Relaxed structures from a DFT study of interstitial H near the interface of amorphous HfO2 on amorphous In2O3

They can include metastable forms and reference structures, such as a clean host or a free molecule. Learned potentials proposed many of the starting structures, and made any amorphous part.

A periodic cell (HHf40In52O158, net moment 1 μB), relaxed in r2SCAN:
251
Lattice="11 0 0 0 11 0 0 0 26.2338" pbc="T T T"
O 10.952 9.543 0.014
Hf 5.469 5.565 0.246
O 9.567 7.183 0.247
Hf 7.752 8.152 0.207
O 5.873 9.606 0.176
O 10.99 4.659 0.367
O 1.212 1.001 0.495
O 3.834 6.581 0.535
In 1.793 5.782 0.616
In 9.921 0.237 0.731
O 7.8 0.808 0.773
O 2.644 3.769 1.049
O 2.835 9.72 1.099
In 5.739 0.425 1.37
O 3.789 1.341 1.55
In 4.381 8.377 1.521
In 0.666 3.089 1.557
O 6.399 7.321 1.596
O 8.689 9.303 1.673
O 9.893 2.022 1.909
In 10.729 8.349 1.903
In 7.924 2.972 2.039
O 5.551 4.695 2.032
O 1.524 7.309 2.11
In 2.144 0.215 2.445
O 6.105 2.088 2.599
In 4.191 3.144 2.65
O 0.94 4.827 2.923
O 8.243 4.89 2.881
O 0.175 10.279 2.958
O 5.566 10.157 3.121
O 1.341 2 3.307
In 7.462 9.256 3.323
In 6.432 6.009 3.425
O 4.276 7.485 3.464
In 10.089 5.418 3.663
In 2.345 6.479 3.825
O 10.127 7.557 3.82
In 10.237 1.499 3.957
O 8.208 2.139 4.088
O 3.473 4.54 4.151
O 7.201 7.615 4.452
O 2.629 10.579 4.472
In 6.31 1.022 4.56
O 4.332 2.024 4.611
In 1.56 3.645 4.683
O 10.409 3.483 4.791
In 4.184 9.063 4.891
O 7.877 10.545 4.891
In 0.719 9.586 4.967
O 2.204 8.087 5.295
O 6.388 5.032 5.382
In 8.258 3.621 5.605
O 1.269 5.62 5.582
O 10.684 0.481 5.68
O 9.187 5.534 5.68
In 8.937 7.568 5.676
In 4.769 3.731 5.806
In 3.17 0.878 6.121
O 5.061 10.686 6.135
O 6.653 2.404 6.246
O 1.809 2.565 6.438
O 10.337 8.94 6.483
O 4.579 7.912 6.669
In 8.951 10.586 6.663
In 10.744 4.959 7.006
In 2.606 6.756 7.016
O 4.152 5.194 7.237
In 5.992 6.335 7.157
O 7.534 7.912 7.182
O 9.61 3.129 7.437
In 0.313 1.597 7.541
O 4.183 2.334 7.454
O 1.86 10.911 7.623
In 5.973 1.377 7.905
In 5.695 9.331 7.892
O 1.545 5.03 8.143
O 7.372 10.768 8.086
O 10.053 6.475 8.288
O 10.089 0.132 8.399
In 2.953 3.619 8.541
O 7.272 5.142 8.588
O 1.672 7.718 8.595
In 0.362 9.31 8.564
O 4.687 10.95 9.029
In 8.244 7.182 9.081
O 5.934 7.635 9.124
O 1.49 2.176 9.369
In 8.694 3.5 9.359
In 2.643 0.353 9.616
O 6.613 2.374 9.634
In 0.667 6.091 9.698
O 9.553 8.866 9.688
O 10.429 4.393 10.025
In 8.605 10.808 9.998
O 4.034 4.182 10.185
In 6.027 4.476 10.175
O 1.319 9.997 10.463
O 9.331 1.807 10.648
In 5.564 0.814 10.892
O 6.659 9.996 10.878
In 0.355 2.887 11.09
O 7.917 7.307 11.187
In 5.666 7.995 11.175
O 7.823 4.255 11.314
O 3.566 7.42 11.255
O 3.583 1.117 11.367
O 0.466 7.147 11.455
O 1.673 4.706 11.561
O 5.729 5.888 11.737
In 9.693 8.266 11.798
In 2 8.601 11.85
In 3.651 5.403 11.956
O 9.035 10.279 12.065
In 8.282 2.577 12.438
O 6.727 1.187 12.526
O 0.958 1.586 12.745
In 7.671 5.863 12.729
O 10.231 3.668 12.894
In 0.22 5.499 12.933
In 3.037 2.237 13.057
O 4.468 3.686 13.119
O 5.835 8.646 13.213
In 7.192 10.239 13.205
In 10.524 0.005 13.278
O 0.206 9.043 13.299
O 9.509 6.785 13.403
O 3.12 9.045 13.562
O 9.276 1.547 14.023
O 7.215 3.481 14.187
O 1.623 3.895 14.241
O 3.981 6.066 14.169
O 3.661 0.99 14.607
Hf 0.127 2.643 14.607
O 6.722 6.016 14.572
O 0.786 6.405 14.743
Hf 4.532 8.069 14.716
O 8.719 9.235 14.688
Hf 5.41 4.308 14.796
In 2.246 10.409 14.827
O 6.902 0.332 15.145
O 0.506 0.527 15.138
Hf 10.447 8.009 15.103
Hf 2.438 5.484 15.52
Hf 7.947 2.191 15.613
O 9.694 3.629 15.658
O 1.206 8.796 15.723
O 3.607 3.836 15.934
O 6.166 8.401 15.876
O 3.862 9.733 16.096
Hf 4.941 0.6 16.182
O 5.912 2.58 16.265
O 9.255 6.524 16.274
O 3.359 7.151 16.349
Hf 7.167 6.816 16.429
Hf 8.089 10.047 16.464
O 9.137 0.807 16.596
O 0.89 2.43 16.617
O 5.718 5.346 16.702
O 10.065 9.373 16.901
Hf 9.417 4.729 17.292
Hf 0.088 0.73 17.381
O 1.765 5.044 17.384
Hf 2.292 8.497 17.373
O 8.057 3.219 17.475
O 6.274 10.69 17.472
O 3.665 1.161 17.608
Hf 2.59 3.093 17.633
O 7.851 8.349 17.774
O 1.547 10.391 17.854
Hf 6.255 3.971 17.99
O 7.669 5.603 18.239
O 0.69 7.462 18.16
O 4.411 3.438 18.546
O 10.629 4.436 18.803
Hf 9.931 8.59 18.788
O 8.501 10.343 18.852
O 10.085 1.524 19.031
O 1.498 1.627 18.953
Hf 6.598 9.641 19.109
O 3.161 8.955 19.234
Hf 2.909 0.114 19.326
Hf 1.239 5.787 19.375
O 5.863 7.81 19.426
O 2.129 3.846 19.637
O 3.229 6.112 19.665
O 4.951 10.723 19.791
O 9.128 7.12 19.889
Hf 0.255 2.889 20.121
O 6.155 4.457 20.065
Hf 7.184 6.364 20.203
O 10.561 9.845 20.227
Hf 8.957 0.577 20.433
Hf 4.092 3.751 20.502
Hf 4.066 7.589 20.54
O 7.237 1.797 20.58
O 3.684 1.717 20.719
O 0.593 7.346 20.696
O 7.142 10.261 21.073
O 0.307 4.866 21.205
O 2.01 10.702 21.214
Hf 5.559 0.824 21.345
O 9.629 2.438 21.337
O 8.431 5.095 21.325
O 5.518 6.551 21.56
Hf 0.896 9.052 21.709
Hf 9.932 6.492 21.831
Hf 7.465 3.449 21.863
O 1.123 2.408 21.993
O 3.197 4.684 22.044
O 7.829 7.568 21.953
O 5.359 2.856 22.11
O 2.852 7.986 22.081
O 9.368 0.07 22.366
O 10.053 8.484 22.618
O 4.407 10.971 22.701
Hf 2.552 1.023 22.788
Hf 8.062 9.519 22.876
Hf 1.326 4.413 23.045
Hf 10.333 1.72 23.261
O 6.508 4.669 23.289
O 0.613 6.397 23.284
Hf 6.61 6.7 23.393
O 8.284 2.652 23.477
O 6.162 8.723 23.608
Hf 4.455 4.314 23.662
O 6.959 0.141 23.779
O 0.929 0.526 23.807
O 1.2 8.981 23.785
O 2.937 2.785 23.868
O 9.143 6.259 23.861
O 10.77 3.594 24.011
Hf 2.694 7.254 24.033
O 4.672 6.319 24.112
O 2.515 5.205 24.53
Hf 5.126 10.239 24.514
Hf 10.505 7.851 24.664
O 3.261 0.365 24.85
O 8.624 8.96 24.771
O 3.594 8.872 24.86
O 9.575 1.068 25.058
Hf 7.663 1.646 25.112
In 9.4 4.735 25.298
O 6.964 6.514 25.459
Hf 1.861 10.009 25.514
O 5.589 1.383 25.574
H 5.329 2.365 25.615
O 4.904 3.828 25.583
O 1.337 7.437 25.61
In 2.97 2.161 25.946
O 7.926 3.509 26.145

A periodic cell (HHf40In52O158, charge -1), relaxed in r2SCAN:
251
Lattice="11 0 0 0 11 0 0 0 26.2338" pbc="T T T"
O 10.987 9.572 0.139
Hf 5.388 5.434 0.2
O 9.464 7.174 0.195
O 5.779 9.532 0.23
O 1.451 0.98 0.347
In 9.552 0.061 0.465
O 10.858 4.588 0.536
O 3.772 6.488 0.592
O 7.592 0.896 0.674
In 1.7 5.719 0.776
O 2.663 3.7 0.983
O 2.861 9.71 1.144
In 5.649 0.362 1.341
In 0.724 2.829 1.28
In 4.365 8.304 1.451
O 8.6 9.37 1.538
O 3.789 1.308 1.624
O 9.921 1.787 1.729
O 6.502 7.459 1.715
In 10.629 8.383 1.914
In 7.957 2.809 1.974
O 5.521 4.694 2.031
O 1.424 7.364 2.183
In 2.16 0.164 2.463
O 6.095 2.066 2.6
In 4.184 3.118 2.659
O 1.056 4.868 2.902
O 8.218 4.67 3.011
O 0.212 10.228 3.116
O 1.344 1.973 3.2
In 7.401 9.055 3.203
O 5.592 10.174 3.195
In 6.485 5.947 3.383
O 4.225 7.493 3.427
In 10.126 5.339 3.52
O 9.809 7.442 3.628
In 10.299 1.322 3.801
In 2.342 6.487 3.838
O 8.28 1.919 3.986
O 3.491 4.503 4.172
In 6.366 0.905 4.485
O 7.041 7.556 4.54
O 2.709 10.565 4.488
O 4.365 1.986 4.613
O 10.405 3.392 4.588
In 1.542 3.61 4.616
O 7.918 10.328 4.84
In 4.266 9.041 4.864
In 0.839 9.643 5.098
O 2.248 8.072 5.344
In 8.334 3.562 5.388
O 6.435 4.972 5.364
O 9.268 5.494 5.627
O 1.284 5.584 5.588
In 8.903 7.53 5.585
O 10.701 0.495 5.673
In 4.809 3.702 5.768
In 3.235 0.883 6.102
O 6.752 2.339 6.134
O 5.133 10.675 6.139
O 1.839 2.553 6.392
O 10.355 8.869 6.431
In 8.987 10.542 6.595
O 4.639 7.894 6.653
In 10.764 4.989 7.029
In 2.653 6.718 7.019
In 6.059 6.311 7.085
O 4.213 5.178 7.222
O 7.6 7.866 7.187
O 4.245 2.335 7.431
O 9.676 3.12 7.37
In 0.336 1.585 7.502
O 1.895 10.874 7.529
In 6.042 1.341 7.792
In 5.764 9.301 7.867
O 7.435 10.742 8.043
O 1.598 5.019 8.148
O 10.139 0.076 8.356
O 10.107 6.472 8.354
In 2.992 3.592 8.523
O 7.307 5.139 8.569
O 1.708 7.682 8.589
In 0.354 9.228 8.563
O 4.732 10.932 8.942
In 8.274 7.158 9.099
O 5.971 7.621 9.117
O 1.537 2.133 9.334
In 8.722 3.477 9.297
In 2.68 0.297 9.531
O 6.651 2.377 9.524
O 9.568 8.852 9.711
In 0.739 6.039 9.752
O 10.491 4.311 9.942
In 8.67 10.8 9.986
In 6.048 4.48 10.143
O 4.059 4.146 10.189
O 1.373 9.955 10.392
O 9.338 1.8 10.601
In 5.629 0.811 10.765
O 6.703 9.999 10.81
In 0.387 2.862 11.098
O 7.934 7.294 11.201
In 5.685 7.983 11.158
O 3.651 1.044 11.268
O 7.845 4.256 11.266
O 3.571 7.429 11.262
O 1.674 4.762 11.528
O 0.465 7.164 11.469
O 5.742 5.874 11.723
In 9.696 8.275 11.842
In 1.999 8.623 11.866
In 3.662 5.413 11.964
O 9.03 10.297 12.078
O 6.71 1.234 12.447
In 8.305 2.589 12.405
In 7.688 5.838 12.743
O 1.071 1.701 12.78
In 3.142 2.147 12.95
O 10.232 3.702 12.857
In 0.252 5.529 12.995
O 4.427 3.707 13.132
O 5.83 8.685 13.158
In 7.138 10.297 13.167
O 0.24 9.043 13.329
O 9.51 6.789 13.432
O 3.135 9.092 13.557
In 10.273 10.846 13.647
O 9.283 1.621 14.019
O 7.211 3.491 14.159
O 3.997 6.116 14.178
O 1.527 4.099 14.295
O 3.711 0.999 14.575
Hf 0.167 2.697 14.577
O 6.723 6.019 14.577
Hf 4.54 8.128 14.721
O 8.842 9.401 14.653
Hf 5.404 4.333 14.807
O 0.817 6.515 14.793
In 2.262 10.455 14.828
O 6.928 0.376 15.11
O 0.54 0.595 15.171
Hf 10.494 8.026 15.195
Hf 7.959 2.236 15.621
Hf 2.464 5.567 15.563
O 9.69 3.646 15.67
O 6.248 8.466 15.764
O 1.233 8.894 15.787
O 3.596 3.888 15.937
O 3.897 9.791 16.098
Hf 4.949 0.656 16.203
O 5.909 2.637 16.25
O 9.22 6.541 16.277
O 3.396 7.253 16.356
Hf 7.156 6.853 16.452
Hf 8.097 10.077 16.495
O 9.182 0.828 16.57
O 0.923 2.522 16.608
O 5.697 5.383 16.712
O 10.013 9.253 16.925
Hf 9.393 4.759 17.31
Hf 0.124 0.859 17.433
O 1.846 5.156 17.443
Hf 2.345 8.586 17.449
O 8.033 3.246 17.497
O 6.313 10.777 17.451
O 3.638 1.202 17.596
Hf 2.586 3.193 17.67
O 7.74 8.387 17.769
O 1.501 10.46 17.923
Hf 6.238 4.017 18.016
O 0.741 7.55 18.186
O 7.641 5.644 18.267
O 4.417 3.424 18.588
O 10.636 4.526 18.783
O 8.556 10.386 18.79
Hf 10.003 8.645 18.899
O 10.071 1.623 19.035
O 1.497 1.743 18.976
Hf 6.622 9.711 19.116
O 3.208 9.13 19.273
Hf 2.951 0.207 19.372
Hf 1.339 5.934 19.457
O 5.833 7.925 19.522
O 2.151 3.959 19.665
O 3.169 6.514 19.805
O 5.019 10.846 19.775
O 9.023 7.244 19.923
Hf 0.21 3.017 20.124
O 6.118 4.514 20.088
Hf 7.101 6.458 20.24
O 10.547 9.97 20.304
Hf 8.937 0.614 20.44
O 7.142 1.734 20.647
Hf 4.092 3.669 20.566
O 0.443 7.495 20.681
O 3.605 1.68 20.837
Hf 4.125 7.966 20.832
O 7.289 10.216 21.021
O 0.271 4.982 21.207
O 9.537 2.538 21.313
O 2.035 10.69 21.282
O 8.355 5.187 21.363
Hf 5.577 0.613 21.567
O 5.476 6.65 21.662
Hf 7.384 3.472 21.795
Hf 0.847 9.118 21.829
Hf 9.854 6.566 21.855
O 1.033 2.547 21.997
O 3.15 4.673 22.023
O 7.744 7.662 22
O 5.327 2.915 22.112
O 2.644 7.938 22.202
O 4.834 9.713 22.283
O 9.308 0.147 22.382
O 9.997 8.544 22.672
Hf 2.403 1.138 22.762
Hf 8.08 9.555 22.924
H 4.444 0.903 23.04
Hf 1.234 4.473 23.068
Hf 10.152 1.836 23.291
O 6.475 4.667 23.316
O 0.476 6.434 23.329
O 8.1 2.658 23.429
Hf 6.642 6.65 23.446
O 6.77 0.189 23.503
Hf 4.4 4.335 23.626
O 0.731 0.635 23.731
O 2.892 2.812 23.888
O 8.968 6.374 23.883
O 1.141 9.02 23.926
O 10.631 3.726 24.041
O 4.673 6.317 24.2
Hf 2.627 7.253 24.154
O 6.547 8.604 24.207
Hf 5.009 10.2 24.333
O 3.127 0.218 24.543
O 2.477 5.215 24.501
Hf 10.467 7.901 24.737
O 8.838 9.286 24.896
O 9.267 1.201 25.013
O 3.58 8.809 24.995
Hf 7.294 1.819 25.069
In 9.293 4.91 25.429
O 5.353 1.068 25.479
O 4.912 3.751 25.515
O 6.951 6.377 25.586
Hf 1.852 10.065 25.608
O 1.244 7.324 25.692
In 3.376 2.09 25.864
O 7.812 3.569 26.156
Hf 7.527 8.246 26.204

A periodic cell (HHf40In52O158, charge +1), relaxed in r2SCAN:
251
Lattice="11 0 0 0 11 0 0 0 26.2338" pbc="T T T"
O 10.884 9.527 0.003
O 7.869 3.871 0.076
O 9.549 7.144 0.2
Hf 7.717 8.209 0.156
O 5.9 9.513 0.217
Hf 5.653 5.477 0.341
O 0.131 4.608 0.364
In 1.9 5.762 0.541
O 3.974 6.474 0.54
In 9.898 0.321 0.63
O 1.107 0.83 0.609
O 7.755 1.023 0.855
O 2.794 3.7 1.016
O 2.868 9.649 1.144
In 5.767 0.361 1.397
In 0.823 2.973 1.473
In 4.436 8.301 1.486
O 3.833 1.271 1.578
O 6.54 7.228 1.637
O 8.684 9.361 1.625
O 9.951 2.062 1.927
In 10.733 8.342 1.904
O 5.624 4.611 2.125
O 1.514 7.242 2.082
In 7.96 2.908 2.219
In 2.163 0.149 2.468
O 6.108 2.022 2.704
In 4.202 3.077 2.723
O 1.02 4.747 2.926
O 8.277 4.782 3.087
O 0.226 10.187 3.061
O 5.632 10.1 3.153
O 1.429 1.961 3.315
In 7.529 9.163 3.317
O 4.304 7.445 3.434
In 6.476 5.962 3.492
In 10.186 5.362 3.695
O 10.02 7.488 3.748
In 2.374 6.426 3.792
In 10.334 1.447 3.94
O 8.281 1.99 4.162
O 3.515 4.514 4.194
O 7.161 7.595 4.521
O 2.696 10.539 4.501
In 6.334 0.926 4.607
O 4.338 1.988 4.666
In 1.593 3.612 4.706
O 10.447 3.425 4.796
In 4.244 9.018 4.873
O 7.893 10.423 4.926
In 0.798 9.572 5.039
O 2.249 8.031 5.273
O 6.424 5.001 5.44
In 8.308 3.581 5.583
O 1.254 5.595 5.573
O 10.728 0.454 5.696
O 9.239 5.498 5.715
In 8.945 7.524 5.681
In 4.809 3.697 5.839
In 3.202 0.85 6.145
O 5.106 10.66 6.142
O 6.683 2.374 6.243
O 1.836 2.544 6.468
O 10.365 8.889 6.473
O 4.611 7.896 6.663
In 8.991 10.552 6.658
In 2.623 6.721 7.004
In 10.758 4.938 7.065
O 4.173 5.175 7.246
In 6.01 6.318 7.18
O 7.57 7.883 7.212
O 9.618 3.091 7.429
In 0.328 1.57 7.546
O 4.21 2.311 7.479
O 1.882 10.872 7.601
In 6.001 1.352 7.905
In 5.732 9.306 7.896
O 1.58 5.019 8.142
O 7.402 10.751 8.073
O 10.095 6.484 8.325
O 10.116 0.091 8.395
In 2.961 3.586 8.549
O 7.282 5.123 8.598
O 1.704 7.692 8.585
In 0.359 9.248 8.584
O 4.702 10.922 9.008
In 8.268 7.15 9.104
O 5.931 7.608 9.126
In 8.685 3.473 9.346
O 1.503 2.14 9.367
In 2.654 0.312 9.598
O 6.621 2.36 9.629
In 0.721 6.059 9.731
O 9.55 8.853 9.699
O 10.459 4.34 9.931
In 8.616 10.793 9.995
O 4.035 4.166 10.191
In 6.026 4.466 10.185
O 1.33 9.966 10.442
O 9.323 1.792 10.63
O 6.669 9.981 10.843
In 5.569 0.784 10.877
In 0.344 2.876 11.079
O 7.911 7.293 11.195
In 5.668 7.981 11.177
O 3.59 1.091 11.338
O 7.834 4.255 11.292
O 3.557 7.42 11.263
O 1.653 4.731 11.519
O 0.451 7.15 11.458
O 5.724 5.875 11.744
In 9.678 8.267 11.814
In 1.986 8.599 11.871
In 3.64 5.407 11.957
O 9.027 10.288 12.059
In 8.266 2.575 12.419
O 6.716 1.182 12.511
O 0.957 1.598 12.738
In 7.668 5.844 12.745
O 10.218 3.68 12.854
In 3.037 2.217 13.02
In 0.218 5.507 12.952
O 4.427 3.696 13.115
O 5.816 8.667 13.197
In 7.186 10.245 13.216
In 10.486 0.003 13.318
O 0.195 9.054 13.288
O 9.493 6.787 13.41
O 3.111 9.082 13.561
O 9.259 1.576 14.009
O 7.188 3.512 14.155
O 1.575 3.962 14.224
O 3.967 6.089 14.168
O 3.646 1.019 14.601
Hf 0.111 2.672 14.593
O 6.699 6.042 14.571
O 0.773 6.453 14.744
Hf 4.513 8.101 14.717
O 8.717 9.296 14.66
Hf 5.377 4.338 14.791
In 2.232 10.447 14.826
O 6.882 0.371 15.139
O 0.494 0.568 15.136
Hf 10.425 8.036 15.11
Hf 2.417 5.521 15.523
Hf 7.924 2.229 15.595
O 9.671 3.664 15.632
O 1.184 8.843 15.707
O 3.571 3.865 15.928
O 6.157 8.442 15.858
O 3.844 9.771 16.098
Hf 4.915 0.638 16.19
O 5.886 2.624 16.25
O 9.223 6.548 16.266
O 3.332 7.194 16.341
Hf 7.139 6.845 16.428
Hf 8.075 10.094 16.459
O 9.128 0.853 16.575
O 0.864 2.478 16.606
O 5.687 5.374 16.696
O 10.034 9.373 16.867
Hf 9.398 4.754 17.279
Hf 0.062 0.795 17.393
O 1.729 5.076 17.381
Hf 2.252 8.541 17.362
O 8.035 3.249 17.455
O 6.251 10.749 17.47
O 3.642 1.195 17.626
Hf 2.554 3.135 17.64
O 7.832 8.379 17.76
O 1.499 10.44 17.848
Hf 6.228 3.995 17.977
O 0.653 7.495 18.132
O 7.644 5.623 18.228
O 4.377 3.499 18.542
O 10.592 4.47 18.812
Hf 9.901 8.627 18.772
O 8.495 10.395 18.777
O 1.453 1.68 18.953
O 10.046 1.584 19.052
Hf 6.58 9.649 19.073
O 3.076 9.011 19.23
Hf 2.872 0.158 19.339
O 5.824 7.814 19.345
Hf 1.207 5.83 19.364
O 2.091 3.884 19.646
O 3.18 6.183 19.629
O 9.091 7.169 19.882
O 4.909 10.658 19.85
O 6.157 4.453 20.074
Hf 0.207 2.941 20.151
Hf 7.163 6.392 20.177
O 10.5 9.888 20.228
Hf 8.919 0.587 20.411
Hf 4.05 3.737 20.505
Hf 4.037 7.653 20.485
O 7.161 1.769 20.57
O 3.669 1.725 20.689
O 0.551 7.389 20.665
O 7.201 10.191 20.973
O 0.279 4.91 21.218
O 1.915 10.792 21.224
O 8.419 5.13 21.301
Hf 5.506 0.791 21.394
O 9.523 2.509 21.367
O 5.498 6.621 21.498
Hf 0.879 9.096 21.686
Hf 7.405 3.481 21.776
Hf 9.918 6.516 21.822
O 7.808 7.58 21.946
O 1.058 2.484 22.034
O 3.154 4.715 22.029
O 2.825 8.065 22.039
O 5.312 2.893 22.099
O 9.298 0.126 22.384
O 10.046 8.531 22.593
O 4.246 10.977 22.729
Hf 8.073 9.485 22.788
Hf 2.408 1.058 22.87
Hf 1.284 4.448 23.065
O 6.496 4.745 23.23
O 6.759 0.234 23.271
H 7.331 1.043 23.265
Hf 10.168 1.809 23.322
O 0.659 6.474 23.256
Hf 6.515 6.769 23.354
O 7.955 2.497 23.456
Hf 4.448 4.373 23.615
O 6.2 8.826 23.627
O 1.197 9.095 23.778
O 0.753 0.66 23.884
O 2.988 2.813 23.86
O 9.196 6.364 23.862
O 10.601 3.735 23.961
O 4.589 6.41 23.954
Hf 2.666 7.314 23.978
O 2.508 5.238 24.547
Hf 5.039 10.293 24.51
Hf 10.512 7.952 24.636
O 8.625 9.071 24.754
O 3.148 0.402 24.9
O 3.588 8.907 24.884
O 9.315 1.35 25.136
Hf 7.423 2.139 25.388
In 9.494 5.002 25.442
O 6.913 6.593 25.408
O 5.59 1.138 25.512
O 5.098 3.835 25.508
O 1.355 7.497 25.603
Hf 1.837 10.018 25.62
In 3.566 2.232 25.89

A periodic cell (HHf40In52O158, net moment 1 μB), relaxed in r2SCAN:
251
Lattice="11 0 0 0 11 0 0 0 26.2338" pbc="T T T"
O 7.879 3.864 0.065
Hf 7.71 8.212 0.146
O 9.556 7.14 0.183
O 5.94 9.518 0.153
O 0.147 4.615 0.345
Hf 5.644 5.497 0.347
In 9.905 0.319 0.648
O 1.106 0.831 0.601
In 1.913 5.775 0.552
O 3.981 6.508 0.554
O 7.757 1.021 0.856
O 2.796 3.705 1.012
O 2.877 9.645 1.131
In 5.768 0.349 1.381
In 0.822 2.983 1.469
O 3.835 1.27 1.567
O 6.534 7.221 1.618
In 4.469 8.33 1.558
O 8.681 9.354 1.611
O 9.94 2.079 1.927
In 10.732 8.338 1.897
O 5.635 4.585 2.112
O 1.52 7.249 2.083
In 7.941 2.928 2.227
In 2.161 0.147 2.46
O 6.111 1.98 2.716
In 4.204 3.065 2.725
O 1.011 4.751 2.922
O 5.538 9.937 3.003
O 0.214 10.195 3.029
O 8.261 4.817 3.053
O 1.424 1.964 3.304
In 7.504 9.171 3.298
In 6.431 5.969 3.501
O 4.321 7.367 3.474
In 10.167 5.366 3.682
In 2.365 6.417 3.798
O 10.043 7.497 3.752
In 10.323 1.474 3.942
O 8.273 2.042 4.182
O 3.514 4.497 4.192
O 7.164 7.601 4.506
O 2.683 10.535 4.489
In 6.34 0.978 4.65
O 4.345 1.985 4.674
In 1.593 3.608 4.702
O 10.45 3.444 4.809
In 4.225 8.996 4.873
O 7.851 10.455 4.891
In 0.774 9.566 5.012
O 2.236 8.034 5.267
O 6.413 5.004 5.446
In 8.299 3.605 5.622
O 1.273 5.592 5.58
O 10.708 0.457 5.685
O 9.234 5.512 5.706
In 8.937 7.535 5.672
In 4.793 3.702 5.853
In 3.195 0.837 6.146
O 5.098 10.645 6.119
O 6.679 2.395 6.284
O 1.835 2.535 6.461
O 10.349 8.902 6.47
In 8.969 10.559 6.643
O 4.593 7.888 6.675
In 10.765 4.949 7.043
In 2.62 6.729 7.01
In 6.002 6.319 7.189
O 7.556 7.892 7.204
O 4.165 5.172 7.267
O 9.624 3.114 7.447
In 0.32 1.577 7.542
O 4.198 2.301 7.49
O 1.87 10.875 7.616
In 5.995 1.365 7.94
In 5.72 9.31 7.888
O 7.391 10.755 8.077
O 1.568 5.019 8.155
O 10.08 6.478 8.317
O 10.1 0.103 8.389
In 2.959 3.592 8.558
O 7.282 5.128 8.609
O 1.692 7.702 8.589
In 0.36 9.274 8.57
O 4.696 10.922 9.026
In 8.261 7.166 9.098
O 5.934 7.618 9.132
O 1.492 2.151 9.375
In 8.694 3.496 9.36
In 2.648 0.326 9.608
O 6.616 2.365 9.665
In 0.7 6.079 9.721
O 9.553 8.859 9.698
O 10.442 4.378 9.998
In 8.614 10.803 9.991
O 4.034 4.168 10.204
In 6.025 4.47 10.192
O 1.316 9.983 10.456
O 9.329 1.803 10.642
In 5.559 0.792 10.9
O 6.665 9.989 10.874
In 0.347 2.882 11.086
O 7.912 7.305 11.198
In 5.667 7.992 11.179
O 7.829 4.262 11.314
O 3.561 7.427 11.267
O 3.579 1.098 11.361
O 1.663 4.722 11.547
O 0.459 7.152 11.465
O 5.724 5.885 11.75
In 9.685 8.273 11.806
In 1.991 8.607 11.863
In 3.642 5.412 11.958
O 9.03 10.293 12.06
In 8.266 2.577 12.426
O 6.713 1.187 12.533
O 0.953 1.598 12.746
In 7.669 5.858 12.743
O 10.22 3.679 12.879
In 0.215 5.508 12.944
In 3.031 2.237 13.035
O 4.441 3.7 13.124
O 5.817 8.661 13.212
In 7.189 10.242 13.211
In 10.502 0.015 13.294
O 0.192 9.058 13.296
O 9.497 6.794 13.411
O 3.109 9.08 13.564
O 9.259 1.57 14.017
O 7.193 3.51 14.172
O 1.591 3.94 14.236
O 3.969 6.088 14.174
O 3.643 1.022 14.608
Hf 0.111 2.668 14.599
O 6.705 6.041 14.575
O 0.772 6.44 14.746
Hf 4.512 8.097 14.718
O 8.702 9.275 14.67
Hf 5.384 4.337 14.795
In 2.23 10.446 14.825
O 6.884 0.366 15.147
O 0.491 0.562 15.14
Hf 10.427 8.033 15.104
Hf 2.419 5.514 15.523
Hf 7.926 2.223 15.6
O 9.675 3.657 15.645
O 1.188 8.835 15.706
O 3.579 3.863 15.935
O 6.144 8.432 15.876
O 3.841 9.768 16.1
Hf 4.917 0.635 16.189
O 5.888 2.617 16.259
O 9.228 6.543 16.27
O 3.333 7.186 16.348
Hf 7.141 6.842 16.428
Hf 8.079 10.091 16.459
O 9.13 0.848 16.581
O 0.869 2.47 16.613
O 5.691 5.372 16.701
O 10.041 9.377 16.866
Hf 9.4 4.752 17.284
Hf 0.065 0.787 17.392
O 1.729 5.069 17.38
Hf 2.255 8.537 17.359
O 8.037 3.244 17.463
O 6.252 10.743 17.472
O 3.647 1.191 17.628
Hf 2.558 3.13 17.641
O 7.84 8.376 17.759
O 1.505 10.436 17.847
Hf 6.231 3.991 17.979
O 0.656 7.49 18.131
O 7.647 5.62 18.228
O 4.38 3.495 18.544
O 10.596 4.466 18.814
Hf 9.906 8.622 18.767
O 8.499 10.391 18.776
O 1.458 1.673 18.957
O 10.051 1.581 19.051
Hf 6.584 9.644 19.07
O 3.08 9.006 19.228
Hf 2.876 0.152 19.339
O 5.83 7.807 19.338
Hf 1.212 5.825 19.363
O 2.096 3.88 19.644
O 3.184 6.182 19.622
O 4.913 10.649 19.849
O 9.098 7.162 19.875
O 6.161 4.448 20.074
Hf 0.214 2.936 20.153
Hf 7.169 6.387 20.176
O 10.507 9.883 20.22
Hf 8.923 0.586 20.408
Hf 4.057 3.729 20.507
Hf 4.043 7.648 20.482
O 7.167 1.767 20.563
O 3.676 1.72 20.683
O 0.558 7.382 20.663
O 7.205 10.191 20.967
O 0.287 4.905 21.216
O 1.92 10.788 21.221
O 8.428 5.121 21.292
Hf 5.512 0.785 21.392
O 9.528 2.504 21.366
O 5.503 6.616 21.492
Hf 0.886 9.092 21.682
Hf 7.412 3.476 21.775
Hf 9.924 6.509 21.82
O 7.815 7.572 21.935
O 1.067 2.481 22.029
O 3.16 4.714 22.023
O 2.829 8.06 22.031
O 5.318 2.884 22.097
O 9.305 0.121 22.377
O 10.05 8.526 22.582
O 4.25 10.977 22.72
Hf 8.078 9.479 22.779
Hf 2.416 1.055 22.87
Hf 1.291 4.444 23.068
O 6.499 4.743 23.216
O 6.765 0.229 23.265
H 7.333 1.041 23.266
Hf 10.173 1.803 23.325
O 0.662 6.468 23.254
Hf 6.524 6.768 23.352
O 7.961 2.49 23.453
Hf 4.453 4.376 23.616
O 6.197 8.823 23.592
O 9.197 6.357 23.847
O 1.199 9.092 23.767
O 0.758 0.656 23.875
O 2.988 2.815 23.854
O 4.597 6.412 23.949
O 10.606 3.729 23.956
Hf 2.672 7.314 23.974
O 2.519 5.24 24.541
Hf 5.048 10.288 24.507
Hf 10.517 7.952 24.631
O 8.625 9.058 24.736
O 3.153 0.403 24.893
O 3.591 8.912 24.859
O 9.323 1.335 25.134
Hf 7.437 2.131 25.391
In 9.496 5.008 25.445
O 6.921 6.585 25.397
O 5.593 1.149 25.501
O 5.092 3.853 25.504
O 1.364 7.501 25.596
Hf 1.844 10.013 25.621
In 3.569 2.237 25.887
O 10.885 9.526 26.218
